Relaxed structures from a DFT study of these cases:
- an O vacancy with added S near the interface of amorphous Al2O3 on amorphous InGa3Zn2O8
- an O vacancy near the interface of amorphous Al2O3 on amorphous InGa3Zn2O8

They can include metastable forms and reference structures, such as a clean host or a free molecule. Learned potentials proposed many of the starting structures, and made any amorphous part.

A periodic cell (Al52Ga30In10O157SZn20, charge +3, net moment 1 μB), relaxed in r2SCAN:
270
Lattice="11 0 0 0 11 0 0 0 25.3497" pbc="T T T"
Ga 8.358 3.878 0.247
O 7.871 9.352 0.232
O 0.335 9.903 0.305
In 2.583 3.869 0.372
Zn 7.472 0.288 0.58
Zn 3.672 0.64 0.696
O 5.621 7.157 0.671
Ga 9.617 9.096 0.915
Ga 5.575 5.207 0.952
Ga 3.476 7.306 1.032
O 8.97 5.459 1.069
O 5.855 3.184 1.186
O 3.715 5.425 1.167
In 0.006 6.189 1.224
O 1.552 7.706 1.221
O 9.056 2.796 1.578
O 3.054 2.287 1.665
Zn 0.001 2.896 1.668
O 0.445 1.015 1.77
O 3.337 10.073 1.75
Zn 1.489 9.655 1.926
O 6.279 0.368 2.131
O 9.027 10.544 2.113
O 9.882 7.781 2.315
O 0.765 4.51 2.356
Ga 6.021 2.095 2.619
Zn 8.316 6.377 2.676
O 6.021 5.481 2.803
O 3.972 7.769 2.811
Ga 10.333 0.382 3.102
O 7.286 7.957 3.097
Zn 8.741 3.58 3.254
In 7.312 9.991 3.34
Ga 2.795 2.027 3.439
Ga 5.656 7.252 3.376
Ga 3.89 9.885 3.476
O 0.39 9.827 3.603
O 4.629 2.554 3.877
Zn 4.726 4.58 3.866
O 7.249 2.45 3.961
O 0.968 6.774 3.954
Ga 10.687 8.087 3.957
O 2.882 0.372 4.13
Ga 1.248 4.88 4.087
O 8.779 5.201 4.205
O 9.956 1.81 4.253
Zn 2.808 7.198 4.365
O 5.489 9.792 4.357
O 1.722 2.983 4.566
O 3.116 5.251 4.762
O 8.514 10.667 4.943
O 3.062 8.956 5.067
Zn 1.647 10.329 5.109
Ga 8.247 1.493 5.211
O 5.277 7.212 5.225
Ga 5.41 2.47 5.596
O 5.848 4.292 5.633
O 9.969 8.005 5.637
Zn 10.738 2.874 5.717
O 0.461 4.716 5.817
In 7.801 4.936 6.019
Ga 4.83 8.925 5.974
O 6.642 1.314 6.336
O 8.776 2.891 6.44
Zn 4.695 5.856 6.395
In 2.352 3.921 6.548
Zn 10.612 6.293 6.584
In 8.837 9.45 6.606
O 0.486 10.392 6.601
O 3.954 2.526 6.76
O 4.554 10.564 6.957
O 6.813 9.064 7.056
O 0.823 2.504 7.433
O 8.998 5.731 7.447
O 1.129 7.113 7.46
Ga 0.695 8.835 7.621
Ga 6.311 10.825 7.631
Zn 1.449 0.66 7.651
O 4.16 8.082 7.727
O 3.483 5.219 7.802
O 6.139 5.934 7.776
O 8.362 0.141 8.063
In 7.777 2.318 8.244
Ga 4.29 1.943 8.464
O 9.958 9.005 8.462
Ga 3.754 9.835 8.518
Zn 2.683 6.914 8.693
In 6.066 7.849 8.787
O 1.944 9.471 8.785
O 3.002 0.725 8.851
O 5.988 1.338 8.864
O 6.816 4.177 9.005
Ga 0.003 2.63 9.108
Ga 5 4.918 9.086
Zn 8.514 5.259 9.255
O 5.478 9.831 9.412
O 10.985 0.772 9.58
O 9.271 3.06 9.565
Ga 9.404 10.716 9.64
O 4.096 3.328 9.66
O 7.801 7.39 9.851
Ga 9.61 7.861 9.896
O 4.671 6.555 9.994
O 1.105 3.72 10.069
Zn 1.681 10.89 10.238
O 9.948 6.142 10.352
O 1.785 6.992 10.516
Zn 6.182 0.21 10.594
O 8.121 0.572 10.748
Ga 2.711 3.145 10.862
O 9.935 9.376 11.002
O 2.872 9.716 11.216
In 0.658 5.401 11.261
O 2.173 1.482 11.476
In 9.017 2.201 11.646
Ga 4.747 6.742 11.838
Zn 7.705 6.952 11.759
Ga 2.127 8.205 11.851
O 2.876 4.498 12.04
O 5.191 0.873 12.114
S 5.697 4.624 12.081
O 7.35 5.005 12.15
O 6.056 7.992 12.168
O 9.855 3.946 12.416
Zn 3.557 10.996 12.452
Ga 1.043 1.265 12.931
Ga 9.966 9.172 12.893
O 10.2 1.016 13.015
O 3.45 7.426 12.961
O 0.636 8.265 13.026
O 8.489 8.089 13.133
O 7.582 2.533 13.222
O 0.565 5.589 13.339
Ga 6.297 1.24 13.505
Al 8.275 4.219 13.587
Zn 3.81 4.312 13.636
O 1.953 10.845 13.591
Ga 6.796 8.722 13.722
O 1.205 2.734 13.948
Al 0.021 4.041 13.941
O 6.724 10.515 14.175
Al 0.711 7.023 14.307
O 9.88 9.967 14.57
O 7.65 5.605 14.69
O 9.513 3.836 14.807
Al 3.781 7.505 14.811
Ga 9.751 0.791 14.903
O 4.303 5.742 14.951
O 5.89 7.69 15.042
O 3.52 9.273 15.132
O 5.586 1.568 15.211
O 2.14 6.8 15.255
Al 2.166 10.429 15.281
O 3.285 3.506 15.418
O 10.393 7.248 15.41
Al 6.004 5.84 15.507
Al 1.544 2.537 15.802
O 0.842 4.3 15.818
Al 8.791 6.54 15.806
Al 2.531 5.16 15.88
Al 6.527 0.215 15.993
O 8.295 0.536 16.031
O 2.423 1.015 15.995
O 10.734 1.879 16.097
Al 10.098 8.941 16.083
O 0.815 9.626 16.122
Al 4.797 2.849 16.181
O 8.368 8.283 16.16
O 5.948 4.186 16.343
Al 9.942 3.621 16.52
O 5.82 9.757 16.624
Al 6.715 8.222 16.804
Al 4.177 9.282 16.82
O 9.137 5.252 16.99
O 4.147 7.568 17.031
O 8.286 2.989 17.073
O 6.861 6.379 17.083
Al 7.424 4.494 17.336
Al 8.211 1.378 17.605
O 2.679 5.276 17.611
O 3.004 10.242 17.571
O 4.353 2.126 17.678
O 1.694 2.608 17.768
Al 1.294 9.628 17.849
O 6.576 0.868 17.867
Al 2.821 1.088 17.905
O 10.338 9.127 18.134
Al 2.979 6.933 18.187
O 10.513 3.517 18.275
O 1.559 7.966 18.307
Al 1.339 4.338 18.434
Al 0.109 1.824 18.535
O 6.948 8.442 18.545
O 1.052 0.233 18.59
O 9.53 0.875 18.607
O 0.29 5.764 18.631
Al 9.621 5.102 18.97
Al 7.391 6.772 19.02
Al 10.899 7.45 19.026
Al 5.315 1.552 19.107
O 7.618 4.828 19.077
O 9.138 6.889 19.142
Al 9.615 10.264 19.374
O 3.566 0.915 19.613
O 4.717 9.228 19.599
Al 6.456 9.704 19.735
O 3.562 6.718 19.813
O 6.159 2.833 20.13
O 2.021 4.224 20.12
O 6.059 6.389 20.141
O 8.137 10.081 20.223
O 0.627 1.9 20.258
O 5.929 0.377 20.39
Al 1.106 0.161 20.498
Al 6.259 4.624 20.54
Al 4.932 7.729 20.636
O 2.193 9.73 20.575
Al 3.863 10.438 20.599
O 9.924 4.731 20.687
O 0.298 7.487 20.753
O 10.58 10.319 20.81
Al 3.066 5.446 20.896
Al 1.449 3 21.283
O 4.509 4.534 21.382
O 6.407 8.7 21.35
Al 6.763 1.659 21.487
Al 0.18 5.804 21.592
Al 1.837 8.148 21.574
O 8.43 2.341 21.928
O 3.696 8.195 21.902
Al 7.796 9.609 21.92
O 7.323 4.85 22.026
O 1.93 6.234 21.984
Al 8.994 4.187 22.098
O 1.149 0.41 22.29
O 2.825 2.417 22.267
O 0.542 3.962 22.405
O 4.066 10.927 22.399
Al 4.292 3.319 22.638
Al 10.766 10.2 22.631
O 7.138 0.1 22.72
O 5.769 2.382 22.81
O 9.243 9.055 22.767
O 9.914 5.945 22.864
Al 2.639 0.79 23.041
O 0.958 8.847 23.071
O 5.129 6.395 23.32
Al 6.691 5.75 23.418
Al 4.299 7.882 23.501
Al 5.498 10.795 23.472
Al 8.829 1.721 23.555
Al 9.374 7.445 23.567
O 10.124 0.54 23.918
O 9.381 3.567 23.924
O 7.681 7.119 23.989
Al 0.144 3.978 24.078
O 5.521 9.113 24.054
O 4.184 3.464 24.399
O 2.244 0.527 24.704
Al 5.814 2.566 24.736
O 3.002 8 24.672
O 7.62 1.932 24.847
O 6.738 4.578 24.801
Al 1.182 8.397 24.81
O 5.243 0.818 24.893
O 1.016 5.173 25.004
O 10.383 7.713 25.002
Al 6.677 8.176 25.038
O 0.67 2.612 25.086
Al 0.543 0.753 25.253

A periodic cell (Al52Ga30In10O157SZn20, charge +2), relaxed in r2SCAN:
270
Lattice="11 0 0 0 11 0 0 0 25.3497" pbc="T T T"
O 7.87 9.359 0.213
Ga 8.332 3.914 0.279
O 0.304 9.911 0.298
In 2.548 3.874 0.385
Zn 7.533 0.305 0.627
O 5.593 7.16 0.64
Zn 3.643 0.654 0.691
Ga 5.542 5.212 0.946
Ga 9.595 9.094 0.927
Ga 3.442 7.317 1.014
O 3.685 5.441 1.142
O 8.945 5.492 1.101
O 5.832 3.189 1.181
In 10.99 6.197 1.25
O 1.525 7.721 1.21
O 8.995 2.841 1.63
O 3.025 2.288 1.658
Zn 10.942 2.89 1.704
O 3.298 10.076 1.717
O 0.388 1.012 1.778
Zn 1.449 9.68 1.927
O 6.261 0.365 2.115
O 8.992 10.564 2.104
O 0.753 4.496 2.345
O 9.861 7.792 2.329
Ga 6.007 2.092 2.611
Zn 8.297 6.386 2.741
O 6 5.494 2.782
O 3.944 7.791 2.774
O 7.25 7.988 3.049
Ga 10.284 0.39 3.138
Zn 8.675 3.635 3.323
Ga 5.628 7.268 3.336
Ga 2.792 2.033 3.438
Ga 3.854 9.875 3.441
In 7.28 10.012 3.371
O 0.353 9.833 3.601
O 4.62 2.546 3.863
Zn 4.753 4.585 3.905
O 0.95 6.757 3.91
O 7.229 2.428 3.958
Ga 10.684 8.08 3.971
O 2.849 0.362 4.094
Ga 1.249 4.855 4.081
O 9.95 1.85 4.268
O 8.681 5.238 4.305
Zn 2.803 7.171 4.342
O 5.442 9.806 4.345
O 1.718 2.97 4.565
O 3.092 5.234 4.707
O 8.569 10.683 4.907
O 3.001 8.948 5.022
Zn 1.617 10.344 5.098
Ga 8.249 1.51 5.229
O 5.199 7.223 5.158
Ga 5.42 2.448 5.581
O 5.833 4.266 5.632
O 9.979 7.995 5.651
Zn 10.688 2.909 5.782
O 0.474 4.712 5.815
Ga 4.741 8.909 5.938
In 7.727 5.018 6.19
O 6.634 1.25 6.277
Zn 4.716 5.897 6.42
O 8.744 2.886 6.481
In 2.387 3.903 6.529
Zn 10.637 6.281 6.608
In 8.912 9.502 6.612
O 0.492 10.366 6.616
O 3.957 2.465 6.738
O 4.527 10.526 6.938
O 6.88 9.094 7.029
O 0.853 2.478 7.428
O 9.092 5.69 7.543
O 1.181 7.088 7.456
Ga 6.297 10.811 7.548
Zn 1.497 0.634 7.641
Ga 0.74 8.804 7.641
O 6.218 5.972 7.681
O 4.148 8.063 7.688
O 3.53 5.16 7.786
O 8.459 0.158 8.056
In 7.819 2.281 8.331
Ga 4.319 1.933 8.457
O 10.004 8.981 8.468
Ga 3.775 9.794 8.526
Zn 2.754 6.819 8.675
In 6.112 7.817 8.695
O 5.998 1.247 8.813
O 1.962 9.479 8.798
O 3.029 0.719 8.858
Ga 5.242 4.871 9.015
Ga 0.09 2.6 9.125
O 6.929 4 9.178
Zn 8.547 5.148 9.318
O 5.47 9.755 9.414
O 0.04 0.752 9.62
O 9.38 3.024 9.605
O 4.189 3.323 9.644
Ga 9.452 10.704 9.645
O 4.762 6.49 9.946
O 7.809 7.426 9.858
Ga 9.611 7.833 9.878
O 1.185 3.724 10.056
Zn 1.727 10.896 10.248
O 9.946 6.134 10.419
O 1.84 6.969 10.501
Zn 6.201 0.147 10.553
O 8.138 0.567 10.727
Ga 2.804 3.165 10.837
O 9.949 9.357 11.001
In 0.695 5.391 11.247
O 2.891 9.712 11.233
O 2.24 1.508 11.486
In 9.035 2.199 11.633
Zn 7.718 6.944 11.739
Ga 4.768 6.713 11.786
Ga 2.148 8.192 11.835
O 2.912 4.498 12.047
O 5.236 0.842 12.09
S 5.709 4.607 12.117
O 7.361 5.001 12.178
O 6.063 7.967 12.175
Zn 3.584 0.007 12.444
O 9.869 3.94 12.427
Ga 1.078 1.286 12.914
O 3.475 7.402 12.935
Ga 9.977 9.153 12.878
O 10.233 1.029 13.009
O 0.658 8.262 13.021
O 8.501 8.07 13.14
O 7.62 2.514 13.24
O 0.597 5.584 13.333
Ga 6.322 1.227 13.485
Al 8.291 4.213 13.589
Zn 3.839 4.31 13.645
O 1.975 10.862 13.59
Ga 6.806 8.705 13.712
Al 0.03 4.044 13.925
O 1.216 2.742 13.957
O 6.736 10.501 14.173
Al 0.726 7.019 14.298
O 9.885 9.966 14.554
O 7.654 5.597 14.708
O 9.534 3.863 14.814
Al 3.791 7.502 14.771
Ga 9.769 0.794 14.885
O 4.3 5.745 14.977
O 5.892 7.686 15.044
O 3.521 9.263 15.128
O 5.596 1.561 15.195
O 2.152 6.809 15.253
Al 2.172 10.431 15.274
O 3.296 3.504 15.425
O 10.403 7.25 15.399
Al 6.007 5.837 15.511
Al 1.555 2.545 15.803
O 0.859 4.306 15.838
Al 8.804 6.538 15.797
Al 2.551 5.168 15.885
Al 6.539 0.208 15.976
O 8.309 0.537 16.018
O 2.425 1.016 15.999
O 10.74 1.884 16.098
Al 10.099 8.943 16.065
O 0.814 9.633 16.117
Al 4.809 2.838 16.173
O 8.372 8.276 16.162
O 5.953 4.18 16.346
Al 9.959 3.632 16.52
O 5.823 9.76 16.62
Al 6.711 8.219 16.801
Al 4.179 9.278 16.812
O 9.143 5.262 16.998
O 8.299 2.995 17.065
O 6.855 6.377 17.093
O 4.171 7.574 17.067
Al 7.431 4.497 17.333
Al 8.221 1.381 17.589
O 2.686 5.284 17.62
O 3.007 10.239 17.565
O 4.359 2.118 17.671
O 1.701 2.61 17.774
Al 1.294 9.63 17.844
O 6.587 0.875 17.855
Al 2.825 1.087 17.902
O 10.339 9.13 18.134
Al 2.986 6.941 18.198
O 10.518 3.521 18.277
O 1.56 7.969 18.305
Al 1.337 4.345 18.429
Al 0.112 1.826 18.527
O 6.948 8.447 18.543
O 1.055 0.236 18.587
O 9.532 0.876 18.601
O 0.287 5.77 18.629
Al 9.618 5.109 18.97
Al 7.384 6.773 19.013
Al 10.895 7.456 19.022
Al 5.322 1.55 19.101
O 7.618 4.827 19.077
O 9.133 6.895 19.146
Al 9.607 10.266 19.371
O 3.57 0.913 19.609
O 4.712 9.228 19.61
Al 6.451 9.701 19.737
O 3.55 6.724 19.831
O 6.154 2.836 20.128
O 1.999 4.233 20.128
O 6.05 6.39 20.133
O 8.132 10.082 20.225
O 0.62 1.903 20.254
O 5.934 0.38 20.383
Al 1.096 0.165 20.495
Al 6.251 4.627 20.538
Al 4.926 7.729 20.649
O 2.182 9.735 20.571
Al 3.852 10.438 20.602
O 9.918 4.737 20.687
O 0.295 7.492 20.75
O 10.571 10.324 20.808
Al 3.052 5.448 20.905
Al 1.425 3.006 21.29
O 4.496 4.531 21.376
O 6.404 8.698 21.352
Al 6.754 1.665 21.492
Al 0.168 5.813 21.593
Al 1.826 8.157 21.578
O 8.42 2.354 21.939
O 3.682 8.213 21.905
Al 7.784 9.619 21.924
O 7.313 4.86 22.025
O 1.917 6.235 21.995
Al 8.986 4.204 22.105
O 1.137 0.418 22.284
O 2.807 2.427 22.269
O 0.51 3.958 22.417
O 4.051 10.938 22.396
Al 4.277 3.326 22.643
Al 10.752 10.214 22.632
O 7.116 0.108 22.716
O 5.759 2.397 22.81
O 9.231 9.067 22.767
O 9.893 5.96 22.855
Al 2.623 0.799 23.044
O 0.939 8.856 23.069
O 5.116 6.407 23.277
Al 6.674 5.761 23.416
Al 4.287 7.891 23.503
Al 5.481 10.806 23.478
Al 8.813 1.745 23.57
Al 9.356 7.457 23.57
O 10.106 0.557 23.914
O 9.352 3.589 23.944
O 7.662 7.129 23.984
Al 0.118 3.985 24.094
O 5.507 9.122 24.053
O 4.163 3.479 24.4
O 2.208 0.543 24.701
Al 5.793 2.567 24.742
O 2.976 8.005 24.656
O 6.72 4.593 24.802
Al 1.154 8.403 24.81
O 5.194 0.838 24.877
O 7.602 1.929 24.86
O 0.987 5.187 25.008
O 10.363 7.714 25.004
Al 6.666 8.19 25.041
O 0.629 2.621 25.107
Al 0.511 0.764 25.265

A periodic cell (Al52Ga30In10O157SZn20), relaxed in r2SCAN:
270
Lattice="11 0 0 0 11 0 0 0 25.3497" pbc="T T T"
Ga 8.353 3.9 0.238
O 7.859 9.372 0.226
O 0.275 9.896 0.287
In 2.506 3.889 0.446
Zn 7.559 0.327 0.723
Zn 3.605 0.654 0.686
O 5.595 7.187 0.737
Ga 9.576 9.079 0.93
Ga 5.531 5.23 0.973
Ga 3.425 7.331 1.019
O 5.785 3.185 1.215
O 3.673 5.458 1.168
O 8.938 5.452 1.171
O 1.501 7.715 1.203
In 10.972 6.178 1.259
O 8.963 2.807 1.616
O 2.988 2.269 1.676
Zn 10.908 2.853 1.701
O 3.288 10.076 1.729
O 0.35 0.974 1.768
Zn 1.433 9.688 1.906
O 8.968 10.541 2.138
O 6.26 0.339 2.187
O 0.779 4.444 2.323
O 9.847 7.783 2.325
Ga 6.021 2.084 2.625
O 5.989 5.498 2.814
Zn 8.283 6.385 2.779
O 3.908 7.795 2.804
O 7.24 7.978 3.117
Ga 10.274 0.358 3.161
Zn 8.677 3.653 3.285
Ga 5.602 7.273 3.364
Ga 2.81 1.988 3.457
Ga 3.834 9.828 3.458
In 7.271 9.995 3.476
O 0.361 9.809 3.596
O 4.63 2.527 3.87
Zn 4.754 4.565 3.919
O 0.925 6.695 3.872
O 7.258 2.438 3.953
Ga 10.686 8.052 3.963
O 2.852 0.318 4.128
Ga 1.251 4.788 4.08
O 9.982 1.844 4.267
O 8.706 5.217 4.314
Zn 2.764 7.115 4.358
O 5.404 9.725 4.399
O 1.736 2.921 4.573
O 3.083 5.189 4.682
O 8.649 10.662 4.929
O 2.936 8.895 5.058
Zn 1.581 10.329 5.124
Ga 8.29 1.5 5.217
O 5.141 7.188 5.193
Ga 5.475 2.431 5.567
O 5.892 4.243 5.634
O 9.988 7.964 5.628
Zn 10.705 2.858 5.833
O 0.498 4.663 5.824
Ga 4.606 8.822 5.996
O 6.63 1.112 6.108
In 7.805 4.956 6.222
Zn 4.788 5.823 6.447
O 8.745 2.832 6.51
In 2.417 3.838 6.542
Zn 10.725 6.299 6.585
O 4.036 2.419 6.74
In 9.112 9.549 6.697
O 0.494 10.271 6.655
O 4.529 10.419 7.003
O 7.077 9.128 7.204
O 0.94 2.369 7.388
O 1.345 7.046 7.381
Ga 6.31 10.781 7.394
O 9.184 5.695 7.5
Zn 1.537 0.512 7.74
O 6.298 5.969 7.689
Ga 0.839 8.717 7.729
O 3.596 5.075 7.757
O 4.208 8.015 7.822
O 8.821 0.223 8.096
Ga 4.449 1.904 8.451
In 8.03 2.203 8.496
O 10.12 8.82 8.474
O 6.128 1.15 8.7
Zn 2.845 6.689 8.687
Ga 3.858 9.763 8.689
In 6.185 7.787 8.804
O 2.004 9.591 8.803
O 3.159 0.733 8.908
Ga 5.473 4.806 9.003
Ga 0.337 2.688 9.134
O 7.143 3.975 9.152
Zn 8.789 5.13 9.289
O 9.647 3.197 9.543
O 5.506 9.671 9.609
O 0.225 0.86 9.726
O 4.496 3.282 9.665
O 1.551 3.93 9.705
Ga 9.579 10.906 9.791
Ga 9.57 7.867 9.937
O 4.857 6.234 10.035
O 7.831 7.287 9.964
Zn 1.888 0.048 10.352
O 10.12 6.19 10.381
Zn 6.334 0.18 10.543
O 1.979 7.032 10.493
O 8.22 0.994 10.59
Ga 3.01 3.357 10.72
O 9.819 9.461 10.994
In 0.842 5.381 11.199
O 2.973 9.793 11.271
O 2.455 1.76 11.475
In 9.195 2.61 11.654
Zn 7.868 6.356 11.751
Ga 2.195 8.268 11.844
O 3.062 4.779 11.931
Ga 4.483 6.251 11.85
O 5.332 0.829 12.039
O 0.088 3.482 12.112
O 8.379 4.532 12.138
O 6.107 7.011 12.368
Zn 3.634 0.143 12.493
Ga 1.054 1.641 12.733
O 10.281 1.109 12.861
O 3.481 7.436 12.94
Ga 9.886 9.132 12.857
S 5.623 3.964 12.99
O 8.541 7.861 12.988
O 0.664 8.379 13.008
Ga 6.166 1.832 13.289
O 0.628 5.703 13.303
O 1.937 0.125 13.473
Ga 6.778 8.3 13.53
O 7.984 2.229 13.625
Zn 3.441 3.859 13.67
Al 8.032 4.142 13.811
O 6.672 10.09 13.788
Al 0.24 4.11 13.879
O 1.581 2.876 14.005
Al 0.713 7.117 14.29
O 9.74 10.05 14.453
Ga 9.496 0.96 14.608
O 9.631 4.022 14.607
O 7.559 5.61 14.761
Al 3.744 7.518 14.77
O 4.164 5.74 15.035
O 5.778 7.625 15.048
O 5.564 1.429 15.058
O 3.393 9.333 15.054
Al 2.025 10.516 15.102
O 2.094 6.89 15.304
Al 6.531 10.904 15.307
O 10.353 7.331 15.36
Al 5.877 5.779 15.518
O 3.293 3.476 15.648
Al 8.785 6.552 15.744
O 0.876 4.337 15.839
O 8.123 0.437 15.914
O 10.653 1.952 15.853
Al 1.575 2.558 15.85
Al 2.588 5.224 15.907
O 2.371 0.979 16.032
Al 9.978 9.038 15.972
O 0.722 9.708 16.037
Al 4.838 2.724 16.14
O 8.273 8.264 16.086
Al 9.915 3.609 16.393
O 5.918 4.119 16.361
O 5.779 9.85 16.477
Al 6.58 8.223 16.711
Al 4.112 9.406 16.693
O 9.079 5.223 16.917
O 8.212 2.914 16.96
O 6.748 6.371 17.119
O 4.156 7.712 17.055
Al 7.397 4.469 17.314
Al 8.076 1.259 17.488
O 4.443 1.965 17.647
O 2.987 10.233 17.65
O 2.659 5.368 17.65
O 1.667 2.607 17.785
Al 1.233 9.669 17.76
Al 2.807 1.058 17.914
O 10.273 9.161 18.087
O 10.452 3.511 18.197
Al 2.973 7.045 18.176
O 1.496 8.009 18.243
O 6.652 0.639 18.323
Al 1.302 4.381 18.385
O 6.908 8.552 18.437
O 9.479 0.859 18.488
Al 0.047 1.841 18.544
O 1.011 0.251 18.585
O 0.219 5.773 18.599
Al 9.557 5.103 18.946
Al 7.333 6.857 18.904
O 7.603 4.817 19.05
Al 10.849 7.48 18.952
O 9.084 6.91 19.066
Al 5.257 1.588 19.209
Al 9.555 10.281 19.343
Al 6.477 10.08 19.366
O 3.518 0.978 19.663
O 4.831 9.381 19.679
O 3.55 6.838 19.809
O 6.075 2.944 20.129
O 1.978 4.274 20.098
O 6.053 6.465 20.078
O 8.058 10.077 20.215
O 0.579 1.927 20.258
Al 1.087 0.177 20.485
Al 6.245 4.73 20.523
O 5.83 0.495 20.619
O 2.212 9.778 20.599
O 9.873 4.734 20.668
O 0.282 7.536 20.677
Al 5.007 7.857 20.661
Al 3.89 10.515 20.68
Al 3.036 5.526 20.846
O 10.538 10.351 20.773
Al 1.395 3.056 21.272
O 4.462 4.62 21.396
Al 6.668 1.849 21.489
Al 0.124 5.867 21.533
Al 1.829 8.18 21.543
O 6.353 8.583 21.642
O 1.879 6.272 21.944
O 3.683 8.217 21.909
Al 7.706 9.582 21.89
O 8.349 2.361 21.983
O 7.28 4.899 22.032
Al 8.975 4.241 22.155
O 1.102 0.427 22.282
O 2.773 2.47 22.272
O 0.471 3.989 22.408
O 4.017 10.958 22.486
Al 10.72 10.194 22.598
Al 4.219 3.416 22.677
O 9.193 9.069 22.72
O 9.853 6.056 22.76
O 7.199 0.106 22.857
O 5.712 2.482 22.851
O 0.912 8.85 23.046
Al 2.576 0.838 23.058
O 5.075 6.389 23.439
Al 8.529 1.365 23.47
Al 6.652 5.771 23.455
Al 4.285 7.91 23.508
Al 5.471 10.806 23.536
Al 9.314 7.487 23.558
O 10.032 0.483 23.883
O 9.317 3.791 23.958
Al 0.083 3.97 24.091
O 7.65 7.115 24.061
O 5.449 9.149 24.166
O 4.1 3.496 24.439
O 2.157 0.552 24.71
O 2.952 8.01 24.655
Al 5.757 2.607 24.778
O 6.685 4.581 24.837
Al 1.126 8.388 24.79
O 5.174 0.873 24.907
O 7.584 1.921 24.874
O 0.967 5.17 25.011
O 10.338 7.702 24.993
O 0.555 2.595 25.097
Al 6.642 8.197 25.085
Al 0.447 0.75 25.244
